Relaxed surfaces of Cd2O2HF (R-3m)

Miller indices refer to the conventional cell with roughly a = 3.4 Å, c = 42.1 Å. A slab's termination, or an adsorbate's site, needn't be the most stable one. Unless it was free, the lattice is the bulk crystal's, which may come from another functional.

A (0001) slab (4 Cd, 2 F, 2 H and 4 O atoms), relaxed in r2SCAN+rVV10:
12
Lattice="3.4081 0 0 -1.7041 2.9515 0 0 0 26.3325" pbc="T T F"
F 0 0 7.151
Cd 0 1.968 8.205
O 1.704 0.984 9.512
Cd 0 0 10.829
O 0 1.968 11.981
H 0 1.968 12.947
H 1.704 0.984 13.385
O 1.704 0.984 14.351
Cd 0 0 15.503
O 0 1.968 16.82
Cd 1.704 0.984 18.127
F 0 0 19.181

A (0001) slab (8 Cd, 4 F, 4 H and 8 O atoms), relaxed in r2SCAN+rVV10 with the first 14 atoms held:
24
Lattice="3.4081 0 0 -1.7041 2.9515 0 0 0 40.4371" pbc="T T F"
H 0 1.968 12.942
H 1.704 0.984 13.39
O 1.704 0.984 14.35
Cd 0 0 15.489
O 0 1.968 16.802
Cd 1.704 0.984 18.105
F 0 0 19.143
F 0 1.968 21.295
Cd 1.704 0.984 22.332
O 0 0 23.635
Cd 0 1.968 24.948
O 1.704 0.984 26.087
H 1.704 0.984 27.047
H 0 0 27.495
F 0 0 7.147
Cd 0 1.968 8.201
O 1.704 0.984 9.508
Cd 0 0 10.825
O 0 1.968 11.976
O 0 0 28.461
Cd 0 1.968 29.612
O 1.704 0.984 30.929
Cd 0 0 32.236
F 0 1.968 33.29
